Relaxed surfaces of LaPtGeSi2 (I4mm)

Miller indices refer to the conventional cell with roughly a = 4.4 Å, c = 9.9 Å. A slab's termination, or an adsorbate's site, needn't be the most stable one. Unless it was free, the lattice is the bulk crystal's, which may come from another functional.

A (100) slab (4 Ge, 4 La, 4 Pt and 8 Si atoms), relaxed in RPBE:
20
Lattice="4.4572 0 0 0 9.9023 0 0 0 22.3258" pbc="T T F"
Si 2.229 2.449 7.822
Ge 0 6.014 7.779
Si 2.229 7.439 7.765
Pt 0 3.442 8.003
La 0 9.871 8.011
Ge 2.229 0.937 10.018
Si 0 2.321 10.041
La 2.229 4.953 10.044
Si 0 7.301 10.043
Pt 2.229 8.295 10.125
Pt 0 3.344 12.201
La 0 0.002 12.282
Si 2.229 2.35 12.283
Ge 0 5.888 12.307
Si 2.229 7.272 12.285
La 2.229 4.92 14.314
Pt 2.229 8.393 14.322
Ge 2.229 1.062 14.547
Si 0 7.4 14.504
Si 0 2.488 14.56

A (100) slab with H added as an adsorbate (8 Ge, 1 H, 8 La, 8 Pt and 16 Si atoms), relaxed in RPBE with the first 20 atoms held:
41
Lattice="8.9144 0 0 0 9.9023 0 0 0 22.3258" pbc="T T F"
Ge 0 6.014 6.529
Ge 4.457 6.014 6.529
Si 2.229 7.439 6.515
Si 6.686 7.439 6.515
Si 2.229 2.449 6.572
Si 6.686 2.449 6.572
Pt 0 3.442 6.753
Pt 4.457 3.442 6.753
La 0 9.871 6.761
La 4.457 9.871 6.761
Ge 2.229 0.937 8.768
Ge 6.686 0.937 8.768
Si 0 2.321 8.791
Si 4.457 2.321 8.791
La 2.229 4.953 8.794
La 6.686 4.953 8.794
Si 0 7.301 8.793
Si 4.457 7.301 8.793
Pt 2.229 8.295 8.875
Pt 6.686 8.295 8.875
Pt 4.457 3.351 10.949
La 4.457 0.002 11.01
Si 2.238 2.339 11.024
Si 6.677 2.339 11.024
Pt 0 3.336 10.986
Ge 4.457 5.899 11.029
Si 2.227 7.267 11.03
Si 6.688 7.267 11.03
La 0 9.855 10.975
Ge 0 5.886 11.056
La 2.261 4.955 13.039
La 6.654 4.955 13.039
Pt 2.23 8.389 13.071
Pt 6.685 8.389 13.071
Si 0 2.317 13.206
Si 4.457 7.414 13.238
Ge 2.288 1.045 13.322
Ge 6.626 1.045 13.322
Si 4.457 2.53 13.323
Si 0 7.411 13.257
H 0 3.457 14.297

A (100) slab with H added as an adsorbate (8 Ge, 1 H, 8 La, 8 Pt and 16 Si atoms), relaxed in RPBE with the first 20 atoms held:
41
Lattice="8.9144 0 0 0 9.9023 0 0 0 22.3258" pbc="T T F"
Ge 0 6.014 6.529
Ge 4.457 6.014 6.529
Si 2.229 7.439 6.515
Si 6.686 7.439 6.515
Si 2.229 2.449 6.572
Si 6.686 2.449 6.572
Pt 0 3.442 6.753
Pt 4.457 3.442 6.753
La 0 9.871 6.761
La 4.457 9.871 6.761
Ge 2.229 0.937 8.768
Ge 6.686 0.937 8.768
Si 0 2.321 8.791
Si 4.457 2.321 8.791
La 2.229 4.953 8.794
La 6.686 4.953 8.794
Si 0 7.301 8.793
Si 4.457 7.301 8.793
Pt 2.229 8.295 8.875
Pt 6.686 8.295 8.875
Si 2.224 2.347 11.038
Si 6.69 2.347 11.038
Pt 4.457 3.336 10.956
Pt 0 3.358 10.95
Ge 0 5.91 11.002
Ge 4.457 5.867 11.035
Si 2.27 7.251 11.036
Si 6.644 7.251 11.036
La 0 9.891 11.01
La 4.457 9.897 11.009
La 2.21 4.927 13.06
La 6.705 4.927 13.06
Pt 2.215 8.359 13.1
Pt 6.699 8.359 13.1
Si 4.457 7.405 13.168
Ge 2.233 1.042 13.295
Ge 6.681 1.042 13.295
Si 0 2.463 13.291
Si 4.457 2.468 13.307
Si 0 7.566 13.455
H 0 6.03 13.987

A (100) slab with CH3 added as an adsorbate (1 C, 8 Ge, 3 H, 8 La, 8 Pt and 16 Si atoms), relaxed in RPBE with the first 20 atoms held:
44
Lattice="8.9144 0 0 0 9.9023 0 0 0 22.3258" pbc="T T F"
Ge 0 6.014 6.529
Ge 4.457 6.014 6.529
Si 2.229 7.439 6.515
Si 6.686 7.439 6.515
Si 2.229 2.449 6.572
Si 6.686 2.449 6.572
Pt 0 3.442 6.753
Pt 4.457 3.442 6.753
La 0 9.871 6.761
La 4.457 9.871 6.761
Ge 2.229 0.937 8.768
Ge 6.686 0.937 8.768
Si 0 2.321 8.791
Si 4.457 2.321 8.791
La 2.229 4.953 8.794
La 6.686 4.953 8.794
Si 0 7.301 8.793
Si 4.457 7.301 8.793
Pt 2.229 8.295 8.875
Pt 6.686 8.295 8.875
Pt 4.457 3.343 10.948
Si 2.239 2.327 11.008
Si 6.676 2.327 11.007
Pt 0.001 3.317 11.036
Ge 4.457 5.896 11.006
Si 2.221 7.261 11.017
Si 6.694 7.261 11.019
La 0.001 9.862 10.996
La 4.458 9.893 11.008
Ge 0 5.871 11.05
La 2.29 4.959 13.002
La 6.622 4.957 13.001
Pt 2.239 8.358 13.065
Pt 6.675 8.361 13.066
Si -0.001 7.389 13.24
Ge 2.282 1.004 13.274
Ge 6.633 1.009 13.277
Si 0 2.264 13.28
Si 4.453 2.499 13.315
Si 4.458 7.391 13.254
C 0.023 3.144 15.043
H 0.949 3.689 15.299
H 8.093 3.814 15.281
H 8.875 2.316 15.766

A (100) slab with CH3 added as an adsorbate (1 C, 8 Ge, 3 H, 8 La, 8 Pt and 16 Si atoms), relaxed in RPBE with the first 20 atoms held:
44
Lattice="8.9144 0 0 0 9.9023 0 0 0 22.3258" pbc="T T F"
Ge 0 6.014 6.529
Ge 4.457 6.014 6.529
Si 2.229 7.439 6.515
Si 6.686 7.439 6.515
Si 2.229 2.449 6.572
Si 6.686 2.449 6.572
Pt 0 3.442 6.753
Pt 4.457 3.442 6.753
La 0 9.871 6.761
La 4.457 9.871 6.761
Ge 2.229 0.937 8.768
Ge 6.686 0.937 8.768
Si 0 2.321 8.791
Si 4.457 2.321 8.791
La 2.229 4.953 8.794
La 6.686 4.953 8.794
Si 0 7.301 8.793
Si 4.457 7.301 8.793
Pt 2.229 8.295 8.875
Pt 6.686 8.295 8.875
Pt 4.458 3.345 10.949
Si 2.238 2.329 11.01
Si 6.675 2.329 11.014
Pt 8.913 3.317 11.033
Ge 4.457 5.896 11.006
Si 2.22 7.262 11.02
Si 6.694 7.26 11.017
La 4.455 9.896 11.007
La 8.912 9.865 10.992
Ge 0.001 5.87 11.055
La 2.297 4.962 13.006
La 6.622 4.967 13.009
Pt 2.239 8.369 13.064
Pt 6.676 8.361 13.063
Si 0.003 7.399 13.237
Ge 2.281 1.018 13.283
Ge 6.629 1.003 13.276
Si 8.91 2.281 13.283
Si 4.467 2.503 13.318
Si 4.456 7.398 13.251
H 0.105 4.407 14.905
C 8.86 3.311 14.975
H 7.893 3.164 15.482
H 0.715 2.917 15.655
